Relaxed structures from a DFT study of Ag on Mo's site at the ⟨100⟩ edge dislocation in Mo (Im-3m)

They can include metastable forms and reference structures, such as a clean host or a free molecule. Learned potentials proposed many of the starting structures, and made any amorphous part.

The host alone in the dipole's cell (Mo588), relaxed in PBEsol:
588
Lattice="33.1361 0 0 0.0801 30.9729 2.2131 0 0 8.8525" pbc="T T T"
Mo 2.434 0.115 2.214
Mo 15.677 0.063 2.215
Mo 5.752 0.269 2.214
Mo 12.323 0.321 2.215
Mo 9.05 0.395 2.215
Mo 23.997 1.814 2.214
Mo 20.755 1.873 2.214
Mo 27.247 1.895 2.215
Mo 30.522 2.029 2.214
Mo 17.471 2.063 2.214
Mo 0.67 2.172 2.214
Mo 3.99 2.324 2.214
Mo 14.122 2.3 2.215
Mo 7.349 2.524 2.214
Mo 10.694 2.629 2.215
Mo 22.416 4.029 2.215
Mo 25.617 4.036 2.215
Mo 19.206 4.133 2.215
Mo 28.83 4.128 2.214
Mo 15.972 4.303 2.215
Mo 32.056 4.253 2.214
Mo 2.166 4.386 2.214
Mo 5.458 4.538 2.214
Mo 12.685 4.525 2.216
Mo 8.857 4.796 2.215
Mo 24.039 6.228 2.215
Mo 20.884 6.273 2.215
Mo 27.196 6.273 2.215
Mo 17.724 6.394 2.215
Mo 30.359 6.372 2.214
Mo 0.39 6.494 2.215
Mo 3.573 6.622 2.215
Mo 11.289 6.626 2.218
Mo 14.548 6.554 2.215
Mo 6.757 6.777 2.215
Mo 19.416 8.543 2.215
Mo 22.511 8.459 2.215
Mo 25.614 8.457 2.215
Mo 28.721 8.528 2.214
Mo 31.82 8.642 2.214
Mo 16.344 8.687 2.215
Mo 1.76 8.773 2.214
Mo 13.34 8.846 2.216
Mo 4.787 8.926 2.214
Mo 7.712 9.121 2.215
Mo 10.466 9.086 2.216
Mo 21.018 10.728 2.215
Mo 24.078 10.677 2.214
Mo 27.144 10.715 2.214
Mo 30.202 10.817 2.214
Mo 17.98 10.855 2.215
Mo 0.104 10.951 2.214
Mo 14.979 11.032 2.215
Mo 3.113 11.105 2.214
Mo 12.019 11.245 2.215
Mo 6.087 11.284 2.215
Mo 9.058 11.44 2.216
Mo 22.566 12.93 2.214
Mo 25.606 12.921 2.214
Mo 19.54 13.039 2.215
Mo 28.644 13.005 2.214
Mo 31.664 13.139 2.214
Mo 16.539 13.211 2.215
Mo 1.531 13.295 2.214
Mo 13.554 13.409 2.215
Mo 4.524 13.46 2.214
Mo 7.526 13.598 2.215
Mo 10.556 13.59 2.215
Mo 24.084 15.144 2.214
Mo 21.055 15.217 2.214
Mo 27.115 15.193 2.213
Mo 30.127 15.33 2.214
Mo 18.055 15.391 2.215
Mo 33.128 15.487 2.214
Mo 2.993 15.644 2.215
Mo 15.066 15.583 2.214
Mo 6.005 15.781 2.215
Mo 9.036 15.83 2.215
Mo 12.066 15.757 2.215
Mo 22.565 17.384 2.214
Mo 25.594 17.376 2.214
Mo 28.596 17.514 2.215
Mo 19.566 17.565 2.214
Mo 31.589 17.679 2.215
Mo 1.456 17.835 2.215
Mo 16.581 17.763 2.214
Mo 13.58 17.935 2.214
Mo 4.477 17.969 2.215
Mo 10.555 18.044 2.214
Mo 7.514 18.053 2.215
Mo 24.062 19.534 2.213
Mo 21.102 19.73 2.214
Mo 27.034 19.691 2.214
Mo 18.141 19.942 2.214
Mo 30.007 19.869 2.215
Mo 33.016 20.023 2.215
Mo 15.141 20.119 2.214
Mo 2.918 20.157 2.215
Mo 12.103 20.246 2.214
Mo 5.977 20.259 2.215
Mo 9.043 20.297 2.214
Mo 22.655 21.888 2.212
Mo 25.409 21.853 2.213
Mo 28.334 22.048 2.214
Mo 19.781 22.128 2.212
Mo 31.36 22.201 2.215
Mo 1.3 22.332 2.214
Mo 16.776 22.287 2.213
Mo 4.4 22.446 2.214
Mo 13.705 22.431 2.213
Mo 7.506 22.517 2.214
Mo 10.61 22.515 2.214
Mo 26.363 24.197 2.214
Mo 21.832 24.349 2.212
Mo 18.573 24.421 2.213
Mo 29.548 24.352 2.214
Mo 32.73 24.48 2.214
Mo 2.761 24.602 2.215
Mo 15.397 24.58 2.213
Mo 5.925 24.701 2.214
Mo 9.081 24.746 2.214
Mo 12.236 24.701 2.214
Mo 24.264 26.178 2.214
Mo 20.435 26.449 2.213
Mo 27.663 26.436 2.214
Mo 30.955 26.588 2.214
Mo 1.064 26.721 2.214
Mo 17.148 26.671 2.214
Mo 4.29 26.846 2.214
Mo 13.915 26.841 2.214
Mo 7.504 26.938 2.214
Mo 10.705 26.945 2.214
Mo 22.427 28.345 2.214
Mo 25.771 28.45 2.214
Mo 18.998 28.674 2.214
Mo 29.13 28.65 2.215
Mo 32.45 28.802 2.214
Mo 2.599 28.945 2.214
Mo 15.65 28.911 2.214
Mo 5.874 29.079 2.214
Mo 12.366 29.101 2.214
Mo 9.124 29.16 2.214
Mo 24.071 30.58 2.214
Mo 20.797 30.653 2.214
Mo 27.368 30.705 2.214
Mo 17.444 30.911 2.214
Mo 30.687 30.859 2.214
Mo 0.778 0.038 4.427
Mo 4.091 0.192 4.427
Mo 13.983 0.196 4.428
Mo 7.407 0.346 4.428
Mo 10.68 0.395 4.428
Mo 22.375 1.823 4.427
Mo 25.617 1.842 4.427
Mo 19.115 1.961 4.427
Mo 28.881 1.958 4.428
Mo 32.161 2.1 4.427
Mo 2.322 2.247 4.427
Mo 15.801 2.174 4.428
Mo 5.661 2.414 4.427
Mo 12.339 2.514 4.428
Mo 9 2.595 4.428
Mo 24.013 4.018 4.428
Mo 20.811 4.069 4.428
Mo 27.222 4.077 4.428
Mo 17.583 4.215 4.428
Mo 30.44 4.188 4.428
Mo 0.538 4.319 4.428
Mo 14.341 4.405 4.428
Mo 3.791 4.456 4.427
Mo 7.144 4.661 4.428
Mo 10.455 4.899 4.428
Mo 22.459 6.238 4.428
Mo 25.615 6.24 4.428
Mo 19.301 6.326 4.428
Mo 28.774 6.317 4.427
Mo 31.938 6.432 4.428
Mo 16.128 6.475 4.428
Mo 1.97 6.557 4.427
Mo 12.932 6.614 4.43
Mo 5.148 6.69 4.428
Mo 8.415 6.878 4.427
Mo 24.06 8.447 4.428
Mo 20.96 8.493 4.428
Mo 27.167 8.486 4.428
Mo 17.872 8.609 4.428
Mo 30.271 8.582 4.427
Mo 0.225 8.705 4.427
Mo 3.281 8.844 4.428
Mo 14.823 8.769 4.429
Mo 11.86 8.926 4.429
Mo 6.259 9.002 4.428
Mo 9.098 9.301 4.429
Mo 22.546 10.691 4.428
Mo 25.611 10.685 4.427
Mo 19.496 10.786 4.428
Mo 28.675 10.76 4.427
Mo 16.474 10.94 4.428
Mo 31.725 10.88 4.427
Mo 1.613 11.025 4.427
Mo 13.495 11.123 4.428
Mo 4.602 11.191 4.428
Mo 7.555 11.398 4.428
Mo 10.557 11.389 4.428
Mo 24.086 12.912 4.427
Mo 21.05 12.972 4.428
Mo 27.127 12.953 4.427
Mo 18.036 13.118 4.428
Mo 30.156 13.068 4.427
Mo 0.031 13.216 4.427
Mo 15.046 13.31 4.428
Mo 3.028 13.378 4.427
Mo 6.022 13.54 4.428
Mo 12.062 13.507 4.428
Mo 9.043 13.622 4.428
Mo 22.567 15.163 4.427
Mo 25.603 15.153 4.427
Mo 19.554 15.298 4.428
Mo 28.623 15.259 4.427
Mo 31.628 15.407 4.428
Mo 16.56 15.487 4.427
Mo 1.492 15.567 4.427
Mo 4.498 15.715 4.428
Mo 13.567 15.676 4.427
Mo 7.518 15.821 4.428
Mo 10.553 15.811 4.428
Mo 24.077 17.352 4.427
Mo 27.098 17.434 4.427
Mo 21.059 17.467 4.427
Mo 30.093 17.596 4.428
Mo 18.075 17.664 4.427
Mo 33.089 17.758 4.428
Mo 2.965 17.906 4.428
Mo 15.085 17.856 4.427
Mo 5.994 18.021 4.428
Mo 12.071 18.002 4.427
Mo 9.035 18.062 4.428
Mo 22.563 19.585 4.426
Mo 25.566 19.576 4.427
Mo 28.519 19.783 4.427
Mo 19.626 19.851 4.427
Mo 31.508 19.949 4.428
Mo 16.647 20.034 4.427
Mo 1.396 20.094 4.428
Mo 4.446 20.214 4.428
Mo 13.624 20.188 4.427
Mo 7.51 20.289 4.428
Mo 10.575 20.283 4.427
Mo 24.022 21.673 4.425
Mo 21.261 22.048 4.426
Mo 26.862 21.973 4.427
Mo 29.84 22.13 4.427
Mo 18.297 22.205 4.426
Mo 32.895 22.269 4.428
Mo 2.85 22.392 4.428
Mo 15.249 22.365 4.427
Mo 5.954 22.488 4.427
Mo 9.06 22.527 4.427
Mo 12.161 22.481 4.427
Mo 24.705 24.096 4.428
Mo 27.972 24.284 4.427
Mo 20.189 24.36 4.425
Mo 31.15 24.417 4.428
Mo 1.183 24.542 4.427
Mo 16.993 24.499 4.427
Mo 13.82 24.648 4.427
Mo 4.347 24.657 4.428
Mo 7.506 24.734 4.427
Mo 10.661 24.736 4.427
Mo 22.665 26.076 4.426
Mo 25.977 26.313 4.427
Mo 29.329 26.518 4.428
Mo 18.779 26.569 4.427
Mo 32.583 26.655 4.427
Mo 2.68 26.786 4.427
Mo 15.537 26.759 4.427
Mo 5.898 26.897 4.427
Mo 12.31 26.905 4.427
Mo 9.107 26.956 4.427
Mo 24.121 28.38 4.427
Mo 20.781 28.46 4.427
Mo 27.459 28.56 4.428
Mo 30.798 28.727 4.428
Mo 17.319 28.8 4.427
Mo 0.96 28.874 4.427
Mo 4.24 29.016 4.427
Mo 14.005 29.013 4.428
Mo 7.503 29.132 4.427
Mo 10.746 29.15 4.428
Mo 22.441 30.579 4.427
Mo 25.714 30.628 4.427
Mo 19.138 30.778 4.427
Mo 29.029 30.782 4.428
Mo 32.343 30.936 4.428
Mo 2.434 0.115 6.641
Mo 15.677 0.063 6.641
Mo 5.753 0.269 6.64
Mo 12.323 0.321 6.641
Mo 9.05 0.395 6.641
Mo 23.997 1.814 6.641
Mo 20.755 1.873 6.64
Mo 27.247 1.895 6.641
Mo 30.522 2.029 6.641
Mo 17.471 2.063 6.641
Mo 0.67 2.172 6.641
Mo 3.99 2.324 6.64
Mo 14.122 2.3 6.641
Mo 7.349 2.524 6.641
Mo 10.694 2.629 6.641
Mo 22.416 4.029 6.641
Mo 25.617 4.036 6.641
Mo 19.206 4.133 6.641
Mo 28.83 4.128 6.641
Mo 15.972 4.303 6.641
Mo 32.056 4.253 6.641
Mo 2.166 4.386 6.641
Mo 5.458 4.538 6.64
Mo 12.685 4.525 6.642
Mo 8.857 4.796 6.641
Mo 24.039 6.228 6.641
Mo 20.884 6.273 6.641
Mo 27.196 6.273 6.641
Mo 17.724 6.394 6.641
Mo 30.359 6.372 6.64
Mo 0.39 6.494 6.641
Mo 3.573 6.622 6.641
Mo 11.289 6.626 6.643
Mo 14.548 6.554 6.642
Mo 6.757 6.777 6.641
Mo 19.416 8.543 6.641
Mo 22.511 8.459 6.641
Mo 25.614 8.457 6.641
Mo 28.721 8.528 6.641
Mo 31.82 8.642 6.64
Mo 16.344 8.687 6.641
Mo 1.76 8.773 6.64
Mo 13.34 8.846 6.643
Mo 4.787 8.926 6.641
Mo 7.712 9.121 6.642
Mo 10.466 9.086 6.643
Mo 21.018 10.728 6.641
Mo 24.078 10.677 6.64
Mo 27.144 10.715 6.64
Mo 30.202 10.817 6.64
Mo 17.98 10.855 6.641
Mo 0.104 10.951 6.64
Mo 14.979 11.032 6.641
Mo 3.113 11.105 6.64
Mo 12.019 11.245 6.641
Mo 6.087 11.284 6.641
Mo 9.058 11.44 6.642
Mo 22.566 12.93 6.641
Mo 25.606 12.921 6.64
Mo 19.54 13.039 6.641
Mo 28.644 13.005 6.64
Mo 31.664 13.139 6.64
Mo 16.539 13.211 6.641
Mo 1.531 13.295 6.64
Mo 13.554 13.409 6.641
Mo 4.524 13.46 6.64
Mo 7.526 13.598 6.641
Mo 10.556 13.59 6.641
Mo 24.084 15.144 6.64
Mo 21.055 15.217 6.64
Mo 27.115 15.193 6.64
Mo 30.127 15.33 6.64
Mo 18.055 15.391 6.641
Mo 33.128 15.487 6.641
Mo 2.993 15.644 6.641
Mo 15.066 15.583 6.64
Mo 6.005 15.781 6.641
Mo 9.036 15.83 6.641
Mo 12.066 15.757 6.641
Mo 22.565 17.384 6.64
Mo 25.594 17.376 6.64
Mo 28.596 17.514 6.641
Mo 19.566 17.565 6.64
Mo 31.589 17.679 6.641
Mo 1.456 17.835 6.641
Mo 16.581 17.763 6.64
Mo 13.58 17.935 6.64
Mo 4.477 17.969 6.641
Mo 10.555 18.044 6.641
Mo 7.514 18.053 6.641
Mo 24.062 19.534 6.639
Mo 21.102 19.73 6.64
Mo 27.034 19.691 6.64
Mo 18.141 19.942 6.64
Mo 30.007 19.869 6.641
Mo 33.016 20.023 6.641
Mo 15.141 20.119 6.64
Mo 2.918 20.157 6.641
Mo 12.103 20.246 6.64
Mo 5.977 20.259 6.641
Mo 9.043 20.297 6.641
Mo 22.655 21.888 6.638
Mo 25.409 21.853 6.639
Mo 28.334 22.048 6.641
Mo 19.781 22.128 6.638
Mo 31.36 22.201 6.641
Mo 1.3 22.332 6.641
Mo 16.776 22.287 6.64
Mo 4.4 22.446 6.641
Mo 13.705 22.431 6.64
Mo 7.506 22.517 6.64
Mo 10.61 22.515 6.64
Mo 26.363 24.197 6.64
Mo 21.832 24.348 6.638
Mo 18.573 24.421 6.64
Mo 29.548 24.352 6.64
Mo 32.73 24.48 6.64
Mo 2.761 24.602 6.641
Mo 15.397 24.58 6.64
Mo 5.925 24.701 6.64
Mo 9.081 24.746 6.64
Mo 12.236 24.701 6.64
Mo 24.264 26.178 6.64
Mo 20.435 26.449 6.639
Mo 27.663 26.436 6.641
Mo 30.955 26.588 6.641
Mo 1.064 26.721 6.641
Mo 17.148 26.671 6.64
Mo 4.29 26.846 6.641
Mo 13.915 26.841 6.64
Mo 7.504 26.938 6.64
Mo 10.705 26.945 6.64
Mo 22.427 28.345 6.64
Mo 25.771 28.45 6.64
Mo 18.998 28.674 6.64
Mo 29.13 28.65 6.641
Mo 32.45 28.802 6.641
Mo 2.599 28.945 6.64
Mo 15.65 28.911 6.641
Mo 5.874 29.079 6.64
Mo 12.366 29.101 6.641
Mo 9.124 29.16 6.641
Mo 24.071 30.58 6.64
Mo 20.797 30.653 6.64
Mo 27.368 30.705 6.641
Mo 17.444 30.911 6.64
Mo 30.687 30.859 6.641
Mo 0.778 0.038 8.854
Mo 4.091 0.192 8.854
Mo 13.983 0.196 8.854
Mo 7.407 0.346 8.854
Mo 10.68 0.395 8.854
Mo 22.375 1.823 8.853
Mo 25.617 1.842 8.854
Mo 19.115 1.961 8.853
Mo 28.881 1.958 8.854
Mo 32.161 2.1 8.854
Mo 2.322 2.247 8.853
Mo 15.801 2.174 8.854
Mo 5.661 2.414 8.853
Mo 12.339 2.514 8.855
Mo 9 2.595 8.854
Mo 24.013 4.018 8.854
Mo 20.811 4.069 8.854
Mo 27.222 4.077 8.854
Mo 17.583 4.215 8.854
Mo 30.44 4.188 8.854
Mo 0.538 4.319 8.854
Mo 14.341 4.405 8.854
Mo 3.791 4.456 8.854
Mo 7.144 4.661 8.854
Mo 10.456 4.897 8.855
Mo 22.459 6.238 8.855
Mo 25.615 6.24 8.854
Mo 19.301 6.326 8.855
Mo 28.774 6.317 8.854
Mo 31.938 6.432 8.854
Mo 16.128 6.475 8.854
Mo 1.97 6.557 8.854
Mo 12.932 6.614 8.856
Mo 5.148 6.69 8.854
Mo 8.415 6.878 8.853
Mo 24.06 8.447 8.854
Mo 20.96 8.493 8.854
Mo 27.167 8.486 8.854
Mo 17.872 8.609 8.855
Mo 30.271 8.582 8.853
Mo 0.225 8.705 8.853
Mo 3.281 8.844 8.854
Mo 14.823 8.769 8.855
Mo 11.86 8.926 8.856
Mo 6.259 9.002 8.855
Mo 9.098 9.301 8.856
Mo 22.546 10.691 8.854
Mo 25.611 10.685 8.854
Mo 19.496 10.786 8.854
Mo 28.675 10.76 8.853
Mo 16.474 10.94 8.854
Mo 31.725 10.88 8.853
Mo 1.613 11.025 8.854
Mo 13.495 11.123 8.855
Mo 4.602 11.191 8.854
Mo 7.555 11.398 8.854
Mo 10.557 11.389 8.855
Mo 24.086 12.912 8.853
Mo 21.05 12.972 8.854
Mo 27.127 12.953 8.853
Mo 18.036 13.118 8.854
Mo 30.156 13.068 8.853
Mo 0.031 13.216 8.853
Mo 15.046 13.31 8.854
Mo 3.028 13.378 8.853
Mo 6.022 13.54 8.854
Mo 12.062 13.508 8.855
Mo 9.043 13.622 8.854
Mo 22.567 15.163 8.853
Mo 25.603 15.153 8.853
Mo 19.554 15.298 8.854
Mo 28.623 15.259 8.853
Mo 31.628 15.407 8.854
Mo 16.56 15.487 8.854
Mo 1.492 15.567 8.854
Mo 4.498 15.715 8.854
Mo 13.567 15.676 8.854
Mo 7.518 15.821 8.854
Mo 10.553 15.811 8.854
Mo 24.077 17.353 8.853
Mo 27.098 17.434 8.853
Mo 21.059 17.467 8.853
Mo 30.093 17.596 8.854
Mo 18.075 17.664 8.853
Mo 33.089 17.758 8.854
Mo 2.965 17.906 8.854
Mo 15.085 17.856 8.853
Mo 5.994 18.021 8.854
Mo 12.071 18.002 8.854
Mo 9.035 18.062 8.854
Mo 22.563 19.585 8.853
Mo 25.566 19.576 8.854
Mo 28.519 19.783 8.854
Mo 19.626 19.851 8.853
Mo 31.508 19.949 8.854
Mo 16.647 20.034 8.853
Mo 1.396 20.094 8.854
Mo 4.446 20.214 8.854
Mo 13.624 20.188 8.853
Mo 7.51 20.289 8.854
Mo 10.575 20.283 8.853
Mo 24.022 21.673 8.852
Mo 21.261 22.048 8.852
Mo 26.862 21.972 8.853
Mo 29.84 22.13 8.854
Mo 18.297 22.205 8.852
Mo 32.895 22.269 8.854
Mo 2.85 22.392 8.854
Mo 15.249 22.365 8.853
Mo 5.954 22.488 8.854
Mo 9.06 22.527 8.853
Mo 12.161 22.481 8.853
Mo 24.705 24.096 8.854
Mo 27.972 24.284 8.853
Mo 20.189 24.36 8.851
Mo 31.15 24.417 8.854
Mo 1.183 24.542 8.853
Mo 16.993 24.499 8.853
Mo 13.82 24.648 8.853
Mo 4.347 24.657 8.854
Mo 7.506 24.734 8.853
Mo 10.661 24.736 8.853
Mo 22.666 26.076 8.853
Mo 25.977 26.313 8.853
Mo 29.329 26.518 8.854
Mo 18.779 26.569 8.853
Mo 32.583 26.655 8.853
Mo 2.68 26.786 8.854
Mo 15.537 26.759 8.854
Mo 5.898 26.897 8.854
Mo 12.31 26.905 8.853
Mo 9.107 26.956 8.853
Mo 24.121 28.38 8.853
Mo 20.781 28.46 8.853
Mo 27.459 28.56 8.854
Mo 30.798 28.727 8.854
Mo 17.319 28.8 8.853
Mo 0.96 28.874 8.854
Mo 4.24 29.016 8.853
Mo 14.005 29.013 8.854
Mo 7.503 29.132 8.854
Mo 10.746 29.15 8.854
Mo 22.441 30.579 8.853
Mo 25.714 30.628 8.854
Mo 19.138 30.778 8.853
Mo 29.029 30.782 8.854
Mo 32.343 30.936 8.854
